Relaxed structures from a DFT study of interstitial B at the intrinsic stacking fault on (111) in Cu (Fm-3m)

They can include metastable forms and reference structures, such as a clean host or a free molecule. Learned potentials proposed many of the starting structures, and made any amorphous part.

A guest at one site (BCu132), relaxed in r2SCAN:
133
Lattice="7.5852 -4.3793 0 0 8.7586 0 0 0 22.7193" pbc="T T T"
Cu 1.265 -0.73 2.046
Cu 0 1.46 2.046
Cu 6.321 3.649 2.046
Cu 5.055 -2.919 2.051
Cu 3.793 -0.73 2.053
Cu 6.321 -0.729 2.053
Cu 2.53 1.461 2.051
Cu 5.056 1.459 2.053
Cu 1.264 3.65 2.053
Cu 3.792 3.649 2.053
Cu 0 5.837 2.051
Cu 2.529 5.839 2.053
Cu 6.32 -3.649 4.097
Cu 2.525 -1.458 4.104
Cu 5.055 -1.459 4.111
Cu 1.266 0.73 4.097
Cu 3.795 0.731 4.111
Cu 6.321 0.727 4.111
Cu 0 2.916 4.104
Cu 2.531 2.921 4.111
Cu 5.06 2.921 4.104
Cu 1.264 5.107 4.111
Cu 3.79 5.11 4.111
Cu 0 7.297 4.097
Cu 0 0 6.143
Cu 3.778 -2.181 6.163
Cu 6.315 -2.192 6.156
Cu 2.53 0.006 6.156
Cu 5.057 0 6.178
Cu 1.27 2.188 6.156
Cu 3.807 2.198 6.163
Cu 6.326 2.186 6.156
Cu 0 4.362 6.163
Cu 2.528 4.379 6.178
Cu 5.056 4.385 6.156
Cu 1.26 6.565 6.156
Cu 5.022 -2.899 8.198
Cu 1.269 -0.732 8.192
Cu 3.78 -0.716 8.236
Cu 6.315 -0.748 8.236
Cu 0 1.465 8.192
Cu 2.564 1.48 8.198
Cu 5.076 1.464 8.236
Cu 1.27 3.631 8.236
Cu 6.317 3.647 8.192
Cu 3.806 3.664 8.236
Cu 0 5.798 8.198
Cu 2.51 5.843 8.236
Cu 6.232 -3.598 10.2
Cu 1.354 0.781 10.2
Cu 0 7.196 10.2
Cu 2.526 -1.459 10.318
Cu 5.035 -1.443 10.306
Cu 3.818 0.741 10.306
Cu 6.318 0.703 10.306
Cu 0 2.917 10.318
Cu 2.55 2.936 10.306
Cu 5.059 2.921 10.318
Cu 1.268 5.082 10.306
Cu 3.767 5.12 10.306
B 0 0 11.355
Cu 5.059 -2.921 12.391
Cu 3.818 -0.741 12.403
Cu 6.318 -0.703 12.403
Cu 5.035 1.443 12.403
Cu 2.526 1.458 12.391
Cu 3.767 3.638 12.403
Cu 1.268 3.676 12.403
Cu 0 5.841 12.391
Cu 2.55 5.823 12.403
Cu 1.354 -0.782 12.509
Cu 0 1.563 12.509
Cu 6.232 3.598 12.509
Cu 6.317 -3.647 14.517
Cu 2.564 -1.48 14.511
Cu 5.076 -1.464 14.473
Cu 1.269 0.732 14.517
Cu 3.78 0.715 14.473
Cu 6.315 0.748 14.473
Cu 2.51 2.915 14.473
Cu 5.022 2.899 14.511
Cu 0 2.96 14.511
Cu 1.27 5.127 14.473
Cu 3.806 5.095 14.473
Cu 0 7.294 14.517
Cu 3.807 -2.198 16.546
Cu 5.057 0 16.531
Cu 3.778 2.181 16.546
Cu 0 4.396 16.546
Cu 2.528 4.379 16.531
Cu 6.326 -2.186 16.553
Cu 0 0 16.566
Cu 2.53 -0.006 16.553
Cu 1.26 2.194 16.553
Cu 6.315 2.192 16.553
Cu 5.056 4.373 16.553
Cu 1.27 6.571 16.553
Cu 5.06 -2.922 18.606
Cu 1.266 -0.731 18.612
Cu 3.795 -0.731 18.598
Cu 6.321 -0.727 18.598
Cu 0 1.461 18.612
Cu 2.525 1.458 18.606
Cu 5.055 1.458 18.598
Cu 3.79 3.648 18.598
Cu 6.32 3.649 18.612
Cu 1.264 3.652 18.598
Cu 0 5.843 18.606
Cu 2.531 5.838 18.598
Cu 6.321 -3.649 20.663
Cu 2.53 -1.461 20.659
Cu 5.056 -1.46 20.657
Cu 1.265 0.73 20.663
Cu 3.793 0.73 20.657
Cu 6.321 0.729 20.657
Cu 0 2.921 20.659
Cu 2.529 2.92 20.657
Cu 5.055 2.918 20.659
Cu 1.264 5.108 20.657
Cu 3.792 5.109 20.657
Cu 0 7.298 20.663
Cu 3.793 -2.19 22.714
Cu 6.32 -2.189 22.714
Cu 0 0 22.714
Cu 2.53 0 22.714
Cu 5.057 0 22.714
Cu 1.265 2.191 22.714
Cu 3.793 2.19 22.714
Cu 6.32 2.188 22.714
Cu 0 4.379 22.714
Cu 2.528 4.379 22.714
Cu 5.056 4.379 22.714
Cu 1.265 6.568 22.714

A guest at one site (BCu132), relaxed in r2SCAN:
133
Lattice="7.5852 -4.3793 0 0 8.7586 0 0 0 22.7193" pbc="T T T"
Cu 7.584 -2.919 2.043
Cu 1.265 -0.73 2.038
Cu 3.793 -0.73 2.038
Cu 6.319 -0.727 2.042
Cu 2.529 1.459 2.038
Cu 5.059 1.461 2.043
Cu 1.263 3.645 2.042
Cu 3.794 3.645 2.042
Cu 6.324 3.652 2.042
Cu 0.005 5.84 2.042
Cu 2.529 5.836 2.043
Cu 5.053 5.84 2.042
Cu 6.314 -3.642 4.099
Cu 5.054 -1.458 4.097
Cu 7.575 -1.457 4.099
Cu 1.263 0.731 4.093
Cu 3.795 0.731 4.093
Cu 6.329 0.737 4.099
Cu 2.529 2.915 4.097
Cu 5.068 2.922 4.099
Cu 1.267 5.098 4.099
Cu 3.79 5.098 4.099
Cu 0.004 7.3 4.097
Cu 2.529 7.296 4.093
Cu 2.529 0 6.142
Cu 5.078 0.01 6.14
Cu 1.245 2.202 6.14
Cu 3.813 2.202 6.14
Cu 7.565 4.39 6.14
Cu 1.264 6.545 6.14
Cu 3.794 6.545 6.14
Cu 6.312 -2.184 6.175
Cu 6.331 2.195 6.175
Cu 0 4.379 6.162
Cu 2.529 4.367 6.175
Cu 5.057 4.379 6.162
Cu 3.893 -0.788 8.145
Cu 2.529 1.575 8.145
Cu 1.165 7.97 8.145
Cu 6.348 -0.737 8.238
Cu 7.566 1.439 8.238
Cu 0 1.459 8.245
Cu 5.057 1.459 8.245
Cu 6.294 3.642 8.238
Cu 1.257 3.676 8.238
Cu 3.801 3.676 8.238
Cu 2.529 5.839 8.245
Cu 5.076 5.818 8.238
B 2.529 0 9.273
Cu 5.059 -1.461 10.32
Cu 7.565 -1.444 10.33
Cu 6.345 0.739 10.33
Cu 2.529 2.921 10.32
Cu 5.078 2.935 10.33
Cu 7.584 2.918 10.32
Cu 1.261 5.083 10.33
Cu 3.797 5.083 10.33
Cu 6.297 5.119 10.33
Cu 1.176 0.781 10.429
Cu 3.882 0.781 10.429
Cu 2.529 7.196 10.429
Cu 7.553 -2.901 12.441
Cu 3.796 -0.732 12.442
Cu 6.311 -0.717 12.41
Cu 2.529 1.463 12.442
Cu 5.09 1.478 12.441
Cu 1.259 3.633 12.41
Cu 3.799 3.633 12.41
Cu 6.332 3.662 12.41
Cu 0.017 5.841 12.41
Cu 2.529 5.8 12.441
Cu 5.041 5.841 12.41
Cu 1.261 8.026 12.442
Cu 5.061 -1.463 14.482
Cu 7.581 -1.455 14.485
Cu 1.261 0.732 14.487
Cu 3.797 0.732 14.487
Cu 6.329 0.731 14.485
Cu 2.529 2.924 14.482
Cu 5.062 2.925 14.485
Cu 7.582 2.917 14.482
Cu 1.262 5.102 14.485
Cu 3.796 5.102 14.485
Cu 6.314 5.11 14.485
Cu 2.529 7.294 14.487
Cu 3.795 -2.191 16.537
Cu 6.322 -2.191 16.54
Cu 2.529 0 16.538
Cu 5.059 -0.001 16.537
Cu 1.264 2.191 16.537
Cu 3.793 2.191 16.537
Cu 6.321 2.189 16.54
Cu 0 4.379 16.545
Cu 2.529 4.38 16.54
Cu 5.057 4.379 16.545
Cu 7.584 4.378 16.537
Cu 1.263 6.567 16.537
Cu 5.058 -2.919 18.596
Cu 1.264 -0.731 18.592
Cu 3.794 -0.731 18.592
Cu 6.321 -0.731 18.596
Cu 0.001 1.459 18.594
Cu 2.529 1.46 18.592
Cu 5.057 1.459 18.594
Cu 1.266 3.649 18.596
Cu 3.792 3.649 18.596
Cu 6.322 3.648 18.596
Cu 0 5.84 18.596
Cu 2.529 5.839 18.594
Cu 2.529 -1.459 20.647
Cu 1.266 0.729 20.647
Cu 3.792 0.729 20.647
Cu 6.321 -3.649 20.65
Cu 5.057 -1.46 20.651
Cu 6.321 0.73 20.65
Cu 0 2.919 20.65
Cu 2.529 2.919 20.651
Cu 5.058 2.919 20.65
Cu 1.265 5.108 20.65
Cu 3.792 5.108 20.65
Cu 0 7.298 20.651
Cu 6.32 -2.189 22.707
Cu 0.001 0.001 22.704
Cu 2.529 0 22.704
Cu 5.057 0.001 22.704
Cu 1.264 2.188 22.704
Cu 3.794 2.188 22.704
Cu 6.323 2.19 22.707
Cu 0 4.379 22.707
Cu 2.529 4.377 22.707
Cu 5.057 4.379 22.707
Cu 1.266 6.568 22.704
Cu 3.791 6.568 22.704

A guest at one site (BCu132), relaxed in r2SCAN:
133
Lattice="7.5852 -4.3793 0 0 8.7586 0 0 0 22.7193" pbc="T T T"
Cu 5.049 -2.913 2.035
Cu 7.583 -2.919 2.027
Cu 3.789 -0.729 2.032
Cu 6.311 -0.728 2.035
Cu 2.531 1.46 2.027
Cu 5.065 1.467 2.035
Cu 1.265 3.644 2.032
Cu 3.804 3.652 2.035
Cu 6.325 3.651 2.032
Cu 0.003 5.828 2.035
Cu 2.526 5.828 2.035
Cu 1.265 8.025 2.027
Cu 5.047 -1.455 4.11
Cu 7.566 -1.449 4.075
Cu 1.265 0.729 4.075
Cu 3.813 0.74 4.075
Cu 6.321 0.729 4.099
Cu 2.548 2.931 4.075
Cu 5.067 2.925 4.11
Cu 1.265 5.097 4.11
Cu 3.793 5.108 4.099
Cu 6.301 5.119 4.075
Cu 0 7.275 4.075
Cu 2.529 7.275 4.075
Cu 2.624 -0.056 6.082
Cu 1.265 2.299 6.082
Cu 7.49 4.323 6.082
Cu 6.319 -2.189 6.179
Cu 5.082 -0.006 6.175
Cu 7.578 0.023 6.175
Cu 3.796 2.19 6.179
Cu 6.304 2.17 6.175
Cu 2.536 4.403 6.175
Cu 5.032 4.373 6.175
Cu 3.81 6.549 6.175
Cu 1.265 6.565 6.179
B 1.265 0.729 7.222
Cu 3.794 -0.731 8.257
Cu 6.302 -0.711 8.262
Cu 7.578 1.432 8.262
Cu 5.084 1.466 8.262
Cu 1.265 3.65 8.257
Cu 6.32 3.648 8.257
Cu 3.812 3.668 8.262
Cu 2.536 5.812 8.262
Cu 5.031 5.845 8.262
Cu 7.486 -2.863 8.354
Cu 2.628 1.516 8.354
Cu 1.265 7.913 8.354
Cu 5.065 -1.465 10.332
Cu 6.321 0.729 10.344
Cu 5.049 2.914 10.332
Cu 1.265 5.118 10.332
Cu 3.793 5.108 10.344
Cu 7.584 -1.437 10.364
Cu 1.265 0.729 10.359
Cu 3.814 0.718 10.364
Cu 2.53 2.942 10.364
Cu 7.566 2.906 10.364
Cu 6.3 5.098 10.364
Cu 2.548 7.285 10.364
Cu 5.051 -2.916 12.419
Cu 7.584 -2.919 12.414
Cu 3.796 -0.732 12.418
Cu 6.314 -0.728 12.419
Cu 2.531 1.46 12.414
Cu 5.063 1.464 12.419
Cu 6.318 3.647 12.418
Cu 1.265 3.652 12.418
Cu 3.8 3.651 12.419
Cu 0.001 5.831 12.419
Cu 2.528 5.831 12.419
Cu 1.265 8.026 12.414
Cu 6.32 -3.65 14.474
Cu 5.057 -1.46 14.478
Cu 7.584 -1.46 14.474
Cu 1.265 0.729 14.474
Cu 3.794 0.73 14.474
Cu 6.321 0.729 14.481
Cu 2.53 2.919 14.474
Cu 5.057 2.919 14.478
Cu 1.265 5.108 14.478
Cu 3.793 5.108 14.481
Cu 0 7.297 14.474
Cu 2.529 7.297 14.474
Cu 3.793 -2.19 16.531
Cu 6.322 -2.191 16.531
Cu 2.529 -0.001 16.528
Cu 5.057 -0.001 16.531
Cu 1.265 2.19 16.528
Cu 3.793 2.189 16.531
Cu 6.321 2.189 16.531
Cu 0.001 4.378 16.531
Cu 2.528 4.378 16.531
Cu 5.058 4.378 16.531
Cu 1.265 6.568 16.531
Cu 0 8.757 16.528
Cu 5.057 -2.92 18.586
Cu 1.265 -0.729 18.583
Cu 3.793 -0.731 18.586
Cu 6.321 -0.731 18.586
Cu 0.001 1.458 18.583
Cu 2.528 1.458 18.583
Cu 5.057 1.46 18.586
Cu 1.265 3.649 18.586
Cu 3.793 3.648 18.586
Cu 6.321 3.649 18.586
Cu 0.001 5.838 18.586
Cu 2.528 5.838 18.586
Cu 6.322 -3.649 20.639
Cu 5.056 -1.46 20.643
Cu 1.265 0.729 20.639
Cu 3.792 0.731 20.639
Cu 6.321 0.729 20.642
Cu -0.001 2.917 20.639
Cu 2.53 2.917 20.639
Cu 5.058 2.92 20.643
Cu 1.265 5.107 20.643
Cu 3.793 5.108 20.642
Cu 0.002 7.298 20.639
Cu 2.527 7.298 20.639
Cu 6.319 -2.189 22.698
Cu 0.001 0 22.692
Cu 2.528 0 22.692
Cu 5.054 0.002 22.697
Cu 7.584 -0.005 22.697
Cu 1.265 2.188 22.692
Cu 3.795 2.19 22.698
Cu 6.326 2.19 22.697
Cu 2.53 4.374 22.697
Cu 5.06 4.382 22.697
Cu 1.265 6.565 22.698
Cu 3.789 6.569 22.697

A guest at one site (BCu132), relaxed in r2SCAN:
133
Lattice="7.5852 -4.3793 0 0 8.7586 0 0 0 22.7193" pbc="T T T"
B 1.264 0.729 1.029
Cu 3.795 -0.731 2.069
Cu 6.303 -0.711 2.073
Cu 7.578 1.434 2.073
Cu 5.083 1.466 2.073
Cu 6.32 3.648 2.069
Cu 1.264 3.651 2.069
Cu 3.811 3.668 2.073
Cu 2.536 5.813 2.073
Cu 5.031 5.845 2.073
Cu 7.488 -2.864 2.166
Cu 2.626 1.515 2.166
Cu 1.264 7.916 2.166
Cu 5.067 -1.466 4.139
Cu 6.321 0.729 4.15
Cu 5.047 2.913 4.139
Cu 1.264 5.12 4.139
Cu 3.793 5.109 4.15
Cu 1.264 0.729 4.172
Cu 3.813 0.719 4.173
Cu -0.001 2.942 4.173
Cu 2.53 2.942 4.173
Cu 7.566 2.907 4.173
Cu 6.301 5.098 4.173
Cu 2.548 7.286 4.173
Cu 3.803 -2.193 6.213
Cu 6.325 -2.192 6.215
Cu 2.531 -0.002 6.22
Cu 5.065 -0.008 6.213
Cu 1.264 2.192 6.22
Cu 3.789 2.187 6.215
Cu 6.311 2.186 6.213
Cu 0.003 4.389 6.213
Cu 2.526 4.389 6.213
Cu 5.049 4.371 6.213
Cu 7.583 4.377 6.22
Cu 1.264 6.573 6.215
Cu 1.264 -0.73 8.273
Cu 3.795 -0.732 8.268
Cu 6.325 -0.731 8.269
Cu 0.001 1.459 8.273
Cu 2.528 1.459 8.273
Cu 5.054 1.456 8.269
Cu 7.584 1.463 8.269
Cu 3.789 3.648 8.269
Cu 6.319 3.648 8.268
Cu 1.264 3.651 8.268
Cu 2.53 5.842 8.269
Cu 5.06 5.836 8.269
Cu 2.53 -1.459 10.33
Cu 5.058 -1.461 10.327
Cu 1.264 0.729 10.328
Cu 3.793 0.728 10.33
Cu 6.321 0.729 10.327
Cu 0.002 2.919 10.33
Cu 2.527 2.919 10.33
Cu 5.056 2.918 10.327
Cu 1.264 5.11 10.327
Cu 3.793 5.109 10.327
Cu 6.322 5.107 10.33
Cu -0.001 7.299 10.33
Cu 5.057 -2.919 12.393
Cu 1.264 -0.729 12.393
Cu 3.794 -0.731 12.395
Cu 6.321 -0.731 12.393
Cu 0.001 1.459 12.393
Cu 2.528 1.459 12.393
Cu 5.057 1.46 12.393
Cu 3.793 3.649 12.393
Cu 6.32 3.648 12.395
Cu 1.264 3.65 12.395
Cu 0.001 5.838 12.393
Cu 2.528 5.838 12.393
Cu 6.322 -3.649 14.451
Cu 5.056 -1.46 14.455
Cu 1.264 0.729 14.452
Cu 3.792 0.731 14.451
Cu 6.321 0.729 14.453
Cu -0.001 2.918 14.451
Cu 2.53 2.918 14.451
Cu 5.058 2.919 14.455
Cu 1.264 5.108 14.455
Cu 3.793 5.109 14.453
Cu 0.002 7.298 14.451
Cu 2.527 7.298 14.451
Cu 6.319 -2.189 16.509
Cu 0.001 0 16.503
Cu 2.528 0 16.503
Cu 5.054 0.003 16.507
Cu 7.584 -0.004 16.507
Cu 1.264 2.189 16.503
Cu 3.795 2.19 16.509
Cu 6.325 2.19 16.507
Cu 2.53 4.375 16.507
Cu 5.06 4.382 16.507
Cu 1.264 6.566 16.509
Cu 3.789 6.569 16.507
Cu 5.049 -2.912 18.564
Cu 7.583 -2.919 18.557
Cu 3.789 -0.728 18.561
Cu 6.311 -0.727 18.564
Cu 2.531 1.461 18.557
Cu 5.065 1.467 18.564
Cu 1.264 3.645 18.561
Cu 3.803 3.652 18.564
Cu 6.325 3.651 18.561
Cu 0.003 5.828 18.564
Cu 2.526 5.828 18.564
Cu 1.264 8.026 18.557
Cu 5.047 -1.455 20.639
Cu 7.566 -1.448 20.605
Cu 1.264 0.729 20.606
Cu 3.813 0.74 20.605
Cu 6.321 0.729 20.627
Cu 2.548 2.931 20.605
Cu 5.067 2.925 20.639
Cu 1.264 5.097 20.639
Cu 3.793 5.109 20.627
Cu 6.301 5.119 20.605
Cu -0.001 7.275 20.605
Cu 2.53 7.276 20.605
Cu 2.626 -0.057 22.611
Cu 1.264 2.301 22.611
Cu 7.488 4.323 22.611
Cu 6.32 -2.189 22.709
Cu 5.083 -0.007 22.704
Cu 7.578 0.025 22.704
Cu 3.794 2.19 22.709
Cu 6.303 2.17 22.704
Cu 2.536 4.404 22.704
Cu 5.031 4.372 22.704
Cu 3.811 6.549 22.704
Cu 1.264 6.567 22.709
